Relaxed surfaces of TaFePd6 (P4/mmm)

Miller indices refer to the conventional cell with roughly a = 3.9 Å, c = 7.9 Å. A slab's termination, or an adsorbate's site, needn't be the most stable one. Unless it was free, the lattice is the bulk crystal's, which may come from another functional.

A (112) slab (5 Fe, 30 Pd and 5 Ta atoms, net moment 19.8 μB), relaxed in r2SCAN:
40
Lattice="5.5452 0 0 0 9.5065 0 0 0 23.9148" pbc="T T F"
Pd 2.773 1.461 7.447
Pd 1.386 3.92 7.429
Pd 4.159 3.92 7.429
Pd 2.773 6.231 7.378
Pd 1.389 8.612 7.464
Pd 4.156 8.612 7.464
Fe 0 1.448 7.655
Ta 0 6.317 7.655
Ta 2.773 4.642 9.589
Pd 1.399 2.28 9.717
Pd 4.146 2.28 9.717
Pd 0 4.632 9.701
Pd 1.397 7.01 9.721
Pd 4.148 7.01 9.721
Pd 0 9.387 9.701
Fe 2.773 9.429 9.674
Pd 1.391 0.67 11.965
Pd 4.154 0.67 11.965
Ta 0 3.037 11.957
Pd 2.773 3.037 11.957
Pd 1.391 5.405 11.95
Pd 4.154 5.405 11.95
Fe 0 7.791 11.957
Pd 2.773 7.791 11.957
Pd 0 1.443 14.214
Pd 1.399 3.795 14.198
Pd 4.146 3.795 14.198
Pd 0 6.194 14.214
Fe 2.773 6.153 14.241
Pd 1.397 8.571 14.194
Pd 4.148 8.571 14.194
Ta 2.773 1.433 14.326
Fe 0 4.626 16.26
Ta 0 9.264 16.26
Pd 1.386 2.154 16.486
Pd 4.159 2.154 16.486
Pd 2.773 4.613 16.468
Pd 1.389 6.97 16.451
Pd 4.156 6.97 16.451
Pd 2.773 9.35 16.537

A (001) slab (2 Fe, 12 Pd and 2 Ta atoms, net moment 8.1 μB), relaxed in r2SCAN with the first 8 atoms held:
16
Lattice="3.921 0 0 0 3.921 0 0 0 28.4072" pbc="T T F"
Ta 0 0 11.311
Pd 1.961 1.961 11.311
Pd 1.961 0 13.236
Pd 0 1.961 13.236
Pd 0 0 15.172
Fe 1.961 1.961 15.172
Pd 1.961 0 17.108
Pd 0 1.961 17.108
Pd 0 0 7.35
Fe 1.961 1.961 7.649
Pd 1.961 0 9.359
Pd 0 1.961 9.359
Ta 0 0 19.032
Pd 1.961 1.961 19.045
Pd 1.961 0 20.892
Pd 0 1.961 20.892

A (100) slab (3 Fe, 18 Pd and 3 Ta atoms, net moment 11.5 μB), relaxed in r2SCAN with the first 8 atoms held:
24
Lattice="3.921 0 0 0 7.7216 0 0 0 24.7026" pbc="T T F"
Ta 0 0 11.371
Pd 1.961 1.925 11.371
Pd 0 3.861 11.371
Pd 1.961 5.797 11.371
Pd 1.961 0 13.332
Pd 0 1.925 13.332
Fe 1.961 3.861 13.332
Pd 0 5.797 13.332
Pd 1.961 1.759 7.363
Pd 0 3.861 7.433
Pd 1.961 5.962 7.363
Ta 0 0 7.628
Fe 1.961 3.861 9.284
Pd 1.961 0 9.426
Pd 0 1.935 9.384
Pd 0 5.786 9.384
Pd 1.961 1.901 15.282
Pd 0 3.861 15.255
Pd 1.961 5.82 15.282
Ta 0 0 15.437
Fe 1.961 3.861 16.975
Pd 0 2.03 17.245
Pd 0 5.692 17.245
Pd 1.961 0 17.264

A (114) slab (7 Fe, 42 Pd and 7 Ta atoms, net moment 28.4 μB), relaxed in r2SCAN:
56
Lattice="5.5452 0 0 0 13.5137 0 0 0 25.9804" pbc="T T F"
Pd 1.372 2.341 7.497
Pd 4.173 2.341 7.497
Pd 2.773 4.496 8.191
Pd 0 10.882 8.304
Ta 0 4.433 8.49
Fe 2.773 11.23 8.527
Pd 1.366 13.402 9.01
Pd 4.18 13.402 9.01
Pd 1.386 6.684 9.072
Pd 4.159 6.684 9.072
Pd 2.773 8.955 9.587
Ta 2.773 2.157 9.719
Pd 0 2.095 9.825
Fe 0 8.856 9.869
Pd 1.398 4.361 10.641
Pd 4.147 4.361 10.641
Pd 1.373 11.132 10.65
Pd 4.172 11.132 10.65
Pd 0 6.598 11.403
Fe 2.773 6.642 11.409
Ta 0 13.386 11.416
Pd 2.773 13.372 11.393
Pd 1.394 2.089 12.195
Pd 4.151 2.089 12.195
Pd 1.4 8.853 12.177
Pd 4.145 8.853 12.177
Fe 0 4.343 12.99
Pd 2.773 4.343 12.99
Pd 0 11.1 12.99
Ta 2.773 11.1 12.99
Pd 1.394 6.596 13.785
Pd 4.151 6.596 13.785
Pd 1.4 13.346 13.804
Pd 4.145 13.346 13.804
Fe 2.773 2.043 14.571
Pd 0 2.088 14.577
Ta 0 8.813 14.564
Pd 2.773 8.827 14.588
Pd 1.398 4.325 15.34
Pd 4.147 4.325 15.34
Pd 1.373 11.067 15.33
Pd 4.172 11.067 15.33
Fe 0 13.343 16.111
Pd 0 6.59 16.155
Ta 2.773 6.529 16.262
Pd 2.773 13.245 16.393
Pd 1.386 2.002 16.909
Pd 4.159 2.002 16.909
Pd 1.366 8.798 16.97
Pd 4.18 8.798 16.97
Ta 0 4.253 17.491
Fe 2.773 10.969 17.453
Pd 0 11.317 17.676
Pd 2.773 4.19 17.79
Pd 1.372 6.344 18.484
Pd 4.173 6.344 18.484

A (214) slab (8 Fe, 48 Pd and 8 Ta atoms, net moment 31.8 μB), relaxed in r2SCAN with the first 24 atoms held:
64
Lattice="8.7677 0 0 3.5071 10.4318 0 0 0 24.6425" pbc="T T F"
Pd 3.507 1.858 10.699
Pd 4.384 4.471 10.695
Ta 5.261 7.074 10.699
Pd 6.137 9.678 10.703
Fe 6.137 2.448 11.348
Pd 7.014 5.06 11.344
Pd 7.891 7.664 11.348
Pd 8.768 10.268 11.352
Pd 7.891 0.425 12.001
Pd 8.768 3.037 11.997
Pd 9.645 5.65 11.993
Ta 10.521 8.253 11.997
Pd 1.754 1.015 12.65
Fe 2.63 3.627 12.646
Pd 3.507 6.239 12.642
Pd 4.384 8.843 12.646
Pd 4.384 1.604 13.299
Pd 5.261 4.217 13.295
Pd 6.137 6.829 13.291
Ta 7.014 9.432 13.295
Pd 7.014 2.194 13.948
Fe 7.891 4.806 13.944
Pd 8.768 7.418 13.94
Pd 9.645 10.022 13.944
Pd 9.648 4.155 7.523
Pd 10.525 6.688 7.512
Pd 8.816 1.445 7.65
Fe 11.531 9.37 7.768
Pd 2.649 2.106 8.113
Pd 4.399 7.266 8.121
Pd 5.337 9.934 8.087
Ta 3.415 4.664 8.312
Pd 5.225 2.759 8.717
Pd 6.151 5.322 8.705
Pd 7.011 7.854 8.75
Fe 4.336 0.136 8.909
Pd 6.86 0.692 9.276
Pd 7.834 3.263 9.423
Ta 8.73 5.864 9.366
Pd 9.6 8.513 9.359
Fe 0.879 1.243 10.038
Pd 1.73 3.874 10.092
Pd 2.612 6.519 10.055
Pd 3.51 9.12 10.099
Pd 9.645 2.77 14.525
Pd 11.417 8.03 14.549
Pd 1.809 5.361 14.618
Ta 8.754 0.166 14.709
Pd 5.283 8.637 15.247
Pd 3.578 3.338 15.325
Fe 4.413 5.986 15.264
Pd 2.712 0.781 15.371
Ta 5.342 1.366 15.727
Pd 6.131 3.97 15.9
Pd 7.017 6.543 15.916
Pd 7.897 9.202 15.882
Fe 9.717 7.103 16.333
Pd 8.729 4.549 16.496
Pd 7.837 1.936 16.629
Pd 10.51 9.803 16.553
Ta 1.618 2.634 16.87
Pd 3.412 7.58 17.089
Pd 0.874 0.033 17.17
Pd 2.606 4.991 17.216

A (223) slab (9 Fe, 54 Pd and 9 Ta atoms, net moment 35.5 μB), relaxed in r2SCAN with the first 28 atoms held:
72
Lattice="5.5452 0 0 2.7726 17.5408 0 0 0 25.5823" pbc="T T F"
Pd 4.159 11.245 10.809
Pd 6.931 11.245 10.809
Pd 2.773 8.883 11.112
Fe 5.545 8.883 11.112
Pd 1.386 6.521 11.414
Pd 4.159 6.521 11.414
Pd 2.773 4.169 11.722
Ta 5.545 4.169 11.722
Pd 1.386 1.817 12.03
Pd 4.159 1.817 12.03
Fe 2.773 16.996 12.332
Pd 5.545 16.996 12.332
Pd 4.159 14.634 12.635
Pd 6.931 14.634 12.635
Ta 2.773 12.282 12.942
Pd 5.545 12.282 12.942
Pd 4.159 9.93 13.25
Pd 6.931 9.93 13.25
Fe 2.773 7.568 13.553
Pd 5.545 7.568 13.553
Pd 1.386 5.206 13.855
Pd 4.159 5.206 13.855
Ta 2.773 2.854 14.163
Pd 5.545 2.854 14.163
Pd 1.386 0.502 14.471
Pd 4.159 0.502 14.471
Pd 2.773 15.681 14.773
Fe 5.545 15.681 14.773
Pd 2.773 1.96 7.558
Fe 5.545 1.916 7.751
Pd 4.163 17.181 7.773
Pd 6.928 17.181 7.773
Pd 5.545 14.828 7.99
Pd 4.156 12.556 8.333
Pd 6.934 12.556 8.333
Ta 2.773 14.961 8.257
Pd 5.545 10.141 8.679
Fe 2.773 10.155 8.864
Pd 1.386 7.823 8.99
Pd 4.16 7.823 8.99
Pd 5.545 5.471 9.244
Ta 2.773 5.56 9.438
Pd 1.402 3.197 9.55
Pd 4.143 3.197 9.55
Pd 5.545 0.728 9.923
Fe 2.773 0.791 9.859
Pd 4.172 15.916 10.22
Pd 6.918 15.916 10.22
Ta 5.545 13.556 10.386
Pd 2.773 13.568 10.501
Pd 4.175 13.316 15.063
Pd 6.915 13.316 15.063
Pd 2.773 10.992 15.375
Ta 5.545 10.991 15.493
Pd 1.384 8.613 15.649
Pd 4.161 8.613 15.649
Fe 5.545 6.262 15.907
Pd 2.773 6.204 16.055
Pd 1.381 3.833 16.304
Pd 4.164 3.833 16.304
Ta 5.545 1.457 16.431
Pd 2.773 1.567 16.646
Pd 4.161 16.741 16.898
Pd 6.929 16.741 16.898
Fe 2.773 14.408 17.004
Pd 5.545 14.42 17.204
Pd 4.156 11.995 17.539
Pd 6.935 11.995 17.539
Ta 2.773 9.602 17.605
Pd 5.545 9.723 17.885
Pd 1.395 7.404 18.07
Pd 4.15 7.404 18.07

A (113) slab (6 Fe, 36 Pd and 6 Ta atoms, net moment 24.1 μB), relaxed in r2SCAN with the first 20 atoms held:
48
Lattice="5.5452 0 0 2.7726 11.3494 0 0 0 25.7424" pbc="T T F"
Pd 1.386 5.547 10.747
Pd 4.159 5.547 10.747
Fe 2.773 7.88 11.223
Pd 5.545 7.88 11.223
Pd 4.159 10.213 11.698
Pd 6.931 10.213 11.698
Pd 2.773 1.189 12.166
Ta 5.545 1.189 12.166
Pd 1.386 3.515 12.633
Pd 4.159 3.515 12.633
Pd 2.773 5.848 13.109
Fe 5.545 5.848 13.109
Pd 4.159 8.181 13.585
Pd 6.931 8.181 13.585
Pd 2.773 10.507 14.052
Ta 5.545 10.507 14.052
Pd 1.386 1.483 14.52
Pd 4.159 1.483 14.52
Fe 2.773 3.816 14.995
Pd 5.545 3.816 14.995
Pd 2.773 0.391 7.558
Fe 5.545 0.677 7.751
Pd 1.399 2.979 7.9
Pd 4.146 2.979 7.9
Pd 2.773 5.266 8.317
Ta 5.545 5.259 8.584
Pd 4.16 7.583 8.879
Pd 6.93 7.583 8.879
Pd 2.773 9.904 9.165
Fe 5.545 9.879 9.378
Pd 1.401 0.896 9.849
Pd 4.144 0.896 9.849
Ta 2.773 3.261 10.166
Pd 5.545 3.211 10.268
Pd 4.148 6.16 15.437
Pd 6.942 6.16 15.437
Pd 5.545 8.518 15.937
Ta 2.773 8.472 16.045
Pd 4.164 10.807 16.42
Pd 6.926 10.807 16.42
Fe 5.545 1.862 16.71
Pd 2.773 1.835 16.893
Pd 1.385 4.117 17.333
Pd 4.16 4.117 17.333
Ta 5.545 6.393 17.58
Pd 2.773 6.392 17.894
Pd 4.175 8.614 18.274
Pd 6.916 8.614 18.274

A (111) slab (8 Fe, 48 Pd and 8 Ta atoms, net moment 31.8 μB), relaxed in r2SCAN:
64
Lattice="5.5452 0 0 0 16.4087 0 0 0 25.3379" pbc="T T F"
Pd 2.773 2.575 7.54
Fe 0 2.556 7.756
Pd 1.389 0.327 8.127
Pd 4.156 0.327 8.127
Pd 1.396 8.565 8.198
Pd 4.149 8.565 8.198
Pd 0 6.315 8.717
Pd 2.773 14.445 8.682
Ta 0 14.602 8.939
Ta 2.773 6.437 8.957
Pd 1.409 4.104 9.33
Pd 4.136 4.104 9.33
Pd 1.369 12.253 9.341
Pd 4.176 12.253 9.341
Fe 2.773 1.779 10.002
Pd 2.773 9.999 10.037
Pd 0 1.729 10.081
Fe 0 9.963 10.177
Pd 1.398 15.841 10.731
Pd 4.147 15.841 10.731
Pd 1.382 7.691 10.767
Pd 4.163 7.691 10.767
Ta 2.773 13.519 11.219
Ta 0 5.374 11.265
Pd 2.773 5.389 11.374
Pd 0 13.558 11.365
Pd 1.391 3.128 12
Pd 4.154 3.128 12
Pd 1.384 11.323 12.026
Pd 4.161 11.323 12.026
Pd 2.773 0.828 12.62
Fe 2.773 9.057 12.638
Fe 0 0.792 12.699
Pd 0 9.022 12.718
Pd 1.382 6.722 13.338
Pd 4.163 6.722 13.338
Pd 1.389 14.935 13.312
Pd 4.156 14.935 13.312
Pd 0 4.461 13.964
Pd 2.773 12.7 13.973
Ta 2.773 4.476 14.073
Ta 0 12.739 14.118
Pd 1.39 2.158 14.571
Pd 4.155 2.158 14.571
Pd 1.375 10.417 14.607
Pd 4.17 10.417 14.607
Fe 2.773 16.296 15.161
Fe 0 8.071 15.336
Pd 2.773 8.121 15.257
Pd 0 16.259 15.301
Pd 1.364 5.746 16.008
Pd 4.181 5.746 16.008
Pd 1.403 14.005 15.997
Pd 4.142 14.005 15.997
Ta 0 3.413 16.381
Ta 2.773 11.657 16.399
Pd 2.773 3.535 16.621
Pd 0 11.813 16.656
Pd 1.376 1.285 17.139
Pd 4.169 1.285 17.139
Pd 1.384 9.523 17.211
Pd 4.162 9.523 17.211
Fe 2.773 7.293 17.582
Pd 0 7.275 17.798

A (212) slab (7 Fe, 42 Pd and 7 Ta atoms, net moment 27.5 μB), relaxed in r2SCAN with the first 24 atoms held:
56
Lattice="8.6602 0 0 -1.7753 8.5861 0 0 0 25.2825" pbc="T T F"
Pd 3.393 0.702 10.648
Ta 5.11 2.847 10.646
Pd 6.826 4.993 10.643
Pd -0.108 7.14 10.646
Fe 0.779 1.056 11.444
Pd 2.506 3.204 11.446
Pd 4.222 5.35 11.444
Pd 5.938 7.495 11.441
Pd 6.826 1.411 12.24
Pd -0.108 3.559 12.242
Pd 1.618 5.706 12.244
Ta 3.334 7.852 12.242
Pd 4.222 1.768 13.04
Pd 5.938 3.914 13.038
Fe -0.996 6.061 13.04
Pd 0.73 8.209 13.043
Pd 1.618 2.125 13.841
Ta 3.334 4.271 13.839
Pd 5.05 6.416 13.836
Pd 6.777 8.564 13.839
Pd 5.938 0.332 14.635
Fe 7.664 2.48 14.637
Pd 0.73 4.628 14.639
Pd 2.447 6.773 14.637
Pd -0.118 3.53 7.518
Pd 1.573 5.816 7.539
Pd 3.648 7.804 7.51
Ta 6.928 1.53 7.743
Pd 4.356 1.752 8.24
Pd 5.945 3.92 8.205
Pd -1.028 6.073 8.256
Fe 0.799 8.133 8.446
Pd 1.687 2.043 8.924
Pd 6.79 8.561 8.917
Pd 3.415 4.287 9.022
Ta 5.136 6.371 9.108
Fe 0.808 4.673 9.814
Pd 6.007 0.329 9.868
Pd 7.765 2.489 9.908
Pd 2.537 6.772 9.871
Pd 5.032 2.84 15.384
Pd 6.777 5.005 15.428
Pd -0.177 7.153 15.393
Ta 3.33 0.702 15.524
Fe 5.903 7.527 16.142
Pd 0.724 1.06 16.237
Pd 2.46 3.24 16.287
Pd 4.149 5.346 16.318
Ta 1.453 5.76 16.853
Pd 6.834 1.415 17.023
Pd -0.132 3.574 17.028
Pd 3.313 7.818 17.04
Fe 5.96 3.831 17.516
Pd 4.229 1.739 17.744
Pd -1.122 6.056 17.75
Pd 0.736 8.115 17.801

A (213) slab (8 Fe, 48 Pd and 8 Ta atoms, net moment 31 μB), relaxed in r2SCAN with the first 22 atoms held:
64
Lattice="8.7677 0 0 -1.7535 9.3433 0 0 0 26.4871" pbc="T T F"
Pd 3.507 0.759 11.432
Pd 2.63 5.43 11.432
Pd 4.384 3.346 11.791
Pd 3.507 8.008 11.798
Fe 6.137 1.252 12.157
Ta 5.261 5.924 12.157
Pd 7.014 3.84 12.516
Pd 6.137 8.502 12.522
Pd 0 1.746 12.881
Pd -0.877 6.418 12.881
Pd 0.877 4.333 13.24
Pd 0 8.995 13.247
Fe 2.63 2.239 13.606
Ta 1.754 6.911 13.606
Pd 4.384 0.146 13.971
Pd 3.507 4.827 13.965
Pd 5.261 2.733 14.33
Pd 4.384 7.405 14.33
Pd 7.014 0.639 14.696
Pd 6.137 5.321 14.69
Fe 7.891 3.227 15.055
Ta 7.014 7.898 15.055
Pd 5.179 4.648 7.533
Ta 7.127 2.929 8.106
Pd -0.906 5.465 8.137
Fe 6.237 7.606 8.095
Pd -0.044 0.895 8.189
Pd 0.906 3.475 8.445
Pd -0.025 8.169 8.508
Pd 2.617 1.375 8.905
Pd 1.728 6.003 8.862
Ta 3.422 3.937 9.353
Fe 2.561 8.635 9.422
Pd 5.223 1.918 9.467
Pd 4.339 6.522 9.533
Pd 5.12 9.14 9.835
Pd 6.117 4.469 10.011
Pd 7.879 2.324 10.406
Pd 7.008 7.038 10.384
Ta 0.028 4.93 10.618
Fe 0.902 0.239 10.677
Pd 1.735 2.847 11.078
Pd 0.861 7.501 11.063
Pd 0.877 1.124 15.391
Pd -0.014 5.807 15.39
Pd 1.757 3.703 15.787
Pd 0.88 8.374 15.776
Pd 3.536 1.63 16.102
Pd 2.649 6.329 16.092
Fe 4.426 4.198 16.532
Ta 3.528 8.894 16.581
Pd 5.304 6.779 16.839
Pd 6.156 2.132 16.871
Pd 7.937 0.02 17.287
Pd 7.061 4.659 17.256
Pd 0.018 2.592 17.574
Pd -0.89 7.311 17.578
Ta 1.817 0.574 17.747
Fe 0.944 5.164 17.754
Pd 2.625 3.064 18.269
Pd 1.68 7.743 18.303
Pd 3.431 5.586 18.557
Pd 4.276 0.935 18.651
Pd 4.311 8.203 18.9

A (223) slab (9 Fe, 54 Pd and 9 Ta atoms, net moment 35.7 μB), relaxed in r2SCAN with the first 28 atoms held:
72
Lattice="5.5452 0 0 2.7726 17.5408 0 0 0 25.5769" pbc="T T F"
Pd 1.386 7.835 10.804
Pd 4.159 7.835 10.804
Ta 2.773 5.484 11.112
Pd 5.545 5.484 11.112
Pd 1.386 3.132 11.419
Pd 4.159 3.132 11.419
Fe 2.773 0.77 11.722
Pd 5.545 0.77 11.722
Pd 4.159 15.949 12.024
Pd 6.931 15.949 12.024
Pd 2.773 13.597 12.332
Ta 5.545 13.597 12.332
Pd 4.159 11.245 12.64
Pd 6.931 11.245 12.64
Pd 2.773 8.883 12.942
Fe 5.545 8.883 12.942
Pd 1.386 6.521 13.245
Pd 4.159 6.521 13.245
Pd 2.773 4.169 13.553
Ta 5.545 4.169 13.553
Pd 1.386 1.817 13.86
Pd 4.159 1.817 13.86
Fe 2.773 16.996 14.163
Pd 5.545 16.996 14.163
Pd 4.159 14.634 14.465
Pd 6.931 14.634 14.465
Ta 2.773 12.282 14.773
Pd 5.545 12.282 14.773
Pd 2.773 16.18 7.438
Pd 4.153 13.865 7.745
Pd 6.937 13.865 7.745
Ta 5.545 16.084 7.703
Pd 2.773 11.436 8.057
Fe 5.545 11.467 8.272
Pd 4.16 9.12 8.357
Pd 6.93 9.12 8.357
Pd 2.773 6.766 8.625
Ta 5.545 6.864 8.849
Pd 1.388 4.499 8.978
Pd 4.157 4.499 8.978
Pd 2.773 2.105 9.243
Fe 5.545 2.078 9.461
Pd 4.16 17.309 9.518
Pd 6.93 17.309 9.518
Ta 2.773 14.94 9.796
Pd 5.545 14.906 9.913
Pd 4.142 12.562 10.214
Pd 6.949 12.562 10.214
Fe 2.773 10.216 10.449
Pd 5.545 10.18 10.485
Pd 4.15 9.933 15.057
Pd 6.941 9.933 15.057
Fe 2.773 7.558 15.414
Pd 5.545 7.601 15.379
Pd 1.397 5.211 15.648
Pd 4.148 5.211 15.648
Ta 2.773 2.822 16.008
Pd 5.545 2.842 15.984
Pd 1.393 0.501 16.288
Pd 4.152 0.501 16.288
Fe 5.545 15.716 16.413
Pd 2.773 15.717 16.603
Pd 4.153 13.28 16.901
Pd 6.938 13.28 16.901
Ta 5.545 10.903 17.016
Pd 2.773 11.004 17.249
Pd 1.383 8.642 17.511
Pd 4.162 8.642 17.511
Fe 5.545 6.303 17.582
Pd 2.773 6.314 17.798
Pd 1.409 3.923 18.017
Pd 4.136 3.923 18.017
